Relaxed structures: R-3c Al2O3(0001) on P63/mmc MoS2(0001)

3 cells of Al2O3(0001) on 7 of MoS2(0001), with [1-100] along [5-4-10]; the film is strained by +2.1% and +2.1% in the plane and −0.9% along its normal. The learned potential PET-MAD placed the film on the substrate, for up to three pairs of terminations. DFT then relaxed up to 6 Å on each side of the interface, with the rest of the substrate held and the rest of the film rigid, and the same atoms of each slab alone.

The interface (48 Al, 28 Mo, 72 O and 56 S atoms), relaxed in r2SCAN+rVV10:
204
Lattice="-1.5874 8.2483 0 -6.3495 -5.4989 0 0 0 53.76" pbc="T T F"
S -6.351 -1.832 7.056
S -3.176 -1.832 7.056
S -4.763 0.918 7.056
S -1.589 0.918 7.056
S -6.351 3.667 7.056
S -3.176 3.667 7.056
S -1.589 6.417 7.056
Mo -6.352 -3.666 8.611
Mo -4.764 -0.916 8.611
Mo -1.59 -0.916 8.611
Mo -6.352 1.833 8.611
Mo -3.177 1.833 8.611
Mo -4.764 4.583 8.611
Mo -1.59 4.583 8.611
S -6.352 -1.831 10.167
S -3.177 -1.831 10.167
S -4.764 0.918 10.167
S -1.589 0.918 10.167
S -6.352 3.668 10.167
S -3.177 3.668 10.167
S -1.589 6.417 10.167
S -6.349 -3.666 13.217
S -4.762 -0.916 13.217
S -1.587 -0.916 13.217
S -6.349 1.833 13.217
S -3.175 1.833 13.217
S -4.762 4.582 13.217
S -1.587 4.582 13.217
Mo -6.349 -1.833 14.773
Mo -3.175 -1.833 14.773
Mo -4.762 0.916 14.773
Mo -1.587 0.916 14.773
Mo -6.349 3.666 14.773
Mo -3.175 3.666 14.773
Mo -1.587 6.415 14.773
S -6.349 -3.666 16.328
S -4.762 -0.916 16.328
S -1.587 -0.916 16.328
S -6.349 1.833 16.328
S -3.175 1.833 16.328
S -4.762 4.582 16.328
S -1.587 4.582 16.328
S -6.349 -1.833 19.418
S -3.175 -1.833 19.418
S -4.762 0.916 19.418
S -1.587 0.916 19.418
S -6.349 3.666 19.418
S -3.175 3.666 19.418
S -1.587 6.415 19.418
Mo -6.349 -3.666 20.974
Mo -4.762 -0.916 20.974
Mo -1.587 -0.916 20.974
Mo -6.349 1.833 20.974
Mo -3.175 1.833 20.974
Mo -4.762 4.582 20.974
Mo -1.587 4.582 20.974
S -6.349 -1.833 22.529
S -3.175 -1.833 22.529
S -4.762 0.916 22.529
S -1.587 0.916 22.529
S -6.349 3.666 22.529
S -3.175 3.666 22.529
S -1.587 6.415 22.529
S -6.353 -3.682 25.609
S -4.758 -0.926 25.579
S -1.571 -0.929 25.62
S -6.349 1.829 25.613
S -3.155 1.822 25.593
S -4.764 4.565 25.59
S -1.585 4.588 25.598
Mo -3.181 -1.852 27.139
Mo -6.348 -1.834 27.14
Mo -4.743 0.905 27.137
Mo -3.17 3.657 27.148
Mo -1.592 0.907 27.174
Mo -6.341 3.665 27.166
Mo -1.574 6.396 27.182
S -6.361 -3.651 28.71
S -1.606 -0.961 28.723
S -4.758 -0.923 28.694
S -6.299 1.83 28.713
S -3.179 1.83 28.71
S -4.753 4.583 28.706
S -1.579 4.557 28.714
Al -2.065 -1.608 31.376
Al -6.832 -2.572 31.493
Al -5.286 2.011 31.459
O -3.719 -1.995 31.627
O -6.323 -0.946 31.63
O -4.126 0.765 31.627
O -2.151 2.589 31.636
O -4.742 3.621 31.641
O -2.544 5.36 31.636
O -5.682 -3.822 31.672
O -1.562 0.001 31.666
O -6.943 1.659 31.673
Al -6.318 -5.304 32.527
Al -4.721 -0.729 32.489
Al -3.145 3.862 32.488
Al -4.185 -3.476 32.775
Al -7.383 0.191 32.777
Al -2.617 1.113 32.775
O -5.217 -2.142 33.758
O -3.26 -0.438 33.765
O -5.71 0.411 33.76
O -0.948 1.339 33.772
O -3.631 2.438 33.763
O -6.425 3.221 33.777
O -1.663 4.14 33.757
O -4.122 4.987 33.766
O -2.048 7.025 33.78
Al -6.842 -2.555 34.63
Al -2.084 -1.64 34.618
Al -5.256 2.024 34.626
Al -6.314 -5.308 35.11
Al -4.726 -0.722 35.095
Al -3.142 3.859 35.098
O -5.874 -3.675 35.925
O -3.536 -1.922 35.926
O -6.36 -1.156 35.924
O -1.598 -0.24 35.924
O -4.287 0.907 35.925
O -6.71 1.744 35.926
O -1.948 2.661 35.926
O -4.773 3.426 35.924
O -2.7 5.489 35.925
Al -4.199 -3.473 36.742
Al -7.373 0.192 36.742
Al -2.611 1.109 36.742
Al -6.844 -2.557 37.247
Al -2.082 -1.64 37.247
Al -5.256 2.026 37.247
O -5.169 -2.355 38.065
O -3.095 -0.29 38.063
O -5.918 0.474 38.066
O -1.156 1.39 38.066
O -3.582 2.228 38.065
O -6.27 3.376 38.063
O -1.508 4.292 38.063
O -4.331 5.056 38.066
O -1.994 6.81 38.065
Al -6.315 -5.306 38.882
Al -4.727 -0.724 38.882
Al -3.14 3.858 38.882
Al -4.198 -3.474 39.387
Al -7.373 0.192 39.387
Al -2.611 1.108 39.387
O -5.831 -3.906 40.203
O -3.758 -1.842 40.204
O -6.181 -1.005 40.205
O -1.419 -0.089 40.205
O -4.244 0.677 40.203
O -6.933 1.824 40.204
O -2.17 2.74 40.204
O -4.594 3.577 40.205
O -2.656 5.259 40.203
Al -6.844 -2.557 41.021
Al -2.082 -1.64 41.021
Al -5.257 2.026 41.021
Al -6.315 -5.306 41.526
Al -4.727 -0.724 41.526
Al -3.14 3.859 41.526
O -5.389 -2.276 42.344
O -3.053 -0.522 42.344
O -5.741 0.626 42.342
O -0.979 1.543 42.342
O -3.802 2.307 42.344
O -6.227 3.144 42.344
O -1.465 4.061 42.344
O -4.153 5.209 42.342
O -2.214 6.889 42.344
Al -4.198 -3.473 43.17
Al -7.373 0.193 43.17
Al -2.611 1.109 43.17
Al -6.844 -2.558 43.638
Al -2.082 -1.641 43.638
Al -5.256 2.024 43.638
O -5.677 -3.752 44.504
O -3.699 -2.055 44.504
O -6.394 -0.95 44.504
O -1.632 -0.034 44.504
O -4.09 0.831 44.504
O -6.874 1.611 44.504
O -2.111 2.527 44.504
O -4.807 3.632 44.504
O -2.502 5.413 44.504
Al -6.315 -5.307 45.499
Al -4.728 -0.724 45.499
Al -3.14 3.858 45.499
Al -4.199 -3.474 45.775
Al -7.373 0.192 45.775
Al -2.611 1.108 45.775
O -5.185 -2.196 46.62
O -3.225 -0.384 46.62
O -5.773 0.407 46.62
O -1.011 1.324 46.62
O -3.598 2.386 46.62
O -6.4 3.282 46.62
O -1.638 4.199 46.62
O -4.186 4.99 46.62
O -2.01 6.969 46.62
Al -6.845 -2.556 46.768
Al -2.083 -1.64 46.768
Al -5.258 2.026 46.768

The strained slab of R-3c Al2O3(0001) alone (48 Al and 72 O atoms), relaxed in r2SCAN+rVV10:
120
Lattice="-1.5874 8.2483 0 -6.3495 -5.4989 0 0 0 28.8" pbc="T T F"
Al -6.843 -2.559 6.821
Al -2.081 -1.642 6.82
Al -5.255 2.024 6.821
O -5.7 -3.818 6.91
O -3.743 -2.002 6.91
O -6.324 -0.939 6.91
O -1.562 -0.023 6.91
O -4.112 0.765 6.91
O -6.917 1.663 6.91
O -2.156 2.58 6.91
O -4.737 3.643 6.91
O -2.525 5.347 6.91
Al -6.314 -5.308 7.75
Al -4.726 -0.726 7.75
Al -3.139 3.857 7.75
Al -4.198 -3.475 8.024
Al -7.372 0.19 8.024
Al -2.61 1.107 8.024
O -5.227 -2.144 9.028
O -3.248 -0.451 9.028
O -5.704 0.418 9.028
O -0.942 1.334 9.028
O -3.64 2.438 9.028
O -6.422 3.215 9.028
O -1.661 4.132 9.029
O -4.117 5 9.028
O -2.052 7.02 9.028
Al -6.843 -2.559 9.902
Al -2.081 -1.642 9.902
Al -5.255 2.024 9.902
Al -6.314 -5.309 10.358
Al -4.726 -0.726 10.358
Al -3.139 3.856 10.358
O -5.873 -3.678 11.192
O -3.535 -1.924 11.193
O -6.359 -1.159 11.191
O -1.597 -0.242 11.191
O -4.286 0.905 11.192
O -6.71 1.742 11.193
O -1.948 2.658 11.193
O -4.772 3.424 11.191
O -2.699 5.487 11.192
Al -4.198 -3.476 12.01
Al -7.372 0.19 12.01
Al -2.61 1.107 12.01
Al -6.843 -2.559 12.514
Al -2.081 -1.643 12.514
Al -5.255 2.023 12.514
O -5.168 -2.357 13.332
O -3.094 -0.292 13.331
O -5.917 0.471 13.332
O -1.155 1.388 13.332
O -3.581 2.225 13.332
O -6.269 3.373 13.331
O -1.507 4.29 13.331
O -4.33 5.054 13.332
O -1.993 6.808 13.332
Al -6.314 -5.309 14.149
Al -4.726 -0.726 14.149
Al -3.139 3.856 14.149
Al -4.197 -3.476 14.654
Al -7.372 0.19 14.654
Al -2.61 1.106 14.654
O -5.83 -3.908 15.47
O -3.757 -1.845 15.471
O -6.18 -1.008 15.472
O -1.418 -0.091 15.472
O -4.243 0.674 15.47
O -6.932 1.821 15.471
O -2.17 2.738 15.471
O -4.593 3.575 15.472
O -2.655 5.257 15.47
Al -6.843 -2.559 16.288
Al -2.081 -1.643 16.288
Al -5.256 2.023 16.288
Al -6.314 -5.309 16.793
Al -4.726 -0.726 16.793
Al -3.139 3.856 16.793
O -5.388 -2.278 17.612
O -3.052 -0.524 17.611
O -5.74 0.624 17.609
O -0.978 1.541 17.609
O -3.801 2.304 17.612
O -6.226 3.142 17.611
O -1.464 4.058 17.611
O -4.152 5.207 17.609
O -2.214 6.887 17.612
Al -4.197 -3.476 18.437
Al -7.372 0.19 18.437
Al -2.61 1.107 18.437
Al -6.843 -2.56 18.905
Al -2.081 -1.644 18.905
Al -5.256 2.022 18.905
O -5.676 -3.754 19.771
O -3.698 -2.057 19.771
O -6.394 -0.953 19.771
O -1.631 -0.036 19.771
O -4.089 0.828 19.771
O -6.873 1.609 19.771
O -2.111 2.525 19.771
O -4.806 3.63 19.771
O -2.502 5.411 19.771
Al -6.314 -5.309 20.766
Al -4.727 -0.727 20.766
Al -3.139 3.856 20.766
Al -4.198 -3.477 21.042
Al -7.373 0.189 21.042
Al -2.611 1.106 21.042
O -5.184 -2.198 21.887
O -3.224 -0.386 21.887
O -5.772 0.405 21.887
O -1.01 1.321 21.887
O -3.597 2.384 21.887
O -6.399 3.28 21.887
O -1.637 4.197 21.887
O -4.185 4.987 21.887
O -2.009 6.966 21.887
Al -6.844 -2.559 22.035
Al -2.082 -1.642 22.035
Al -5.257 2.024 22.035
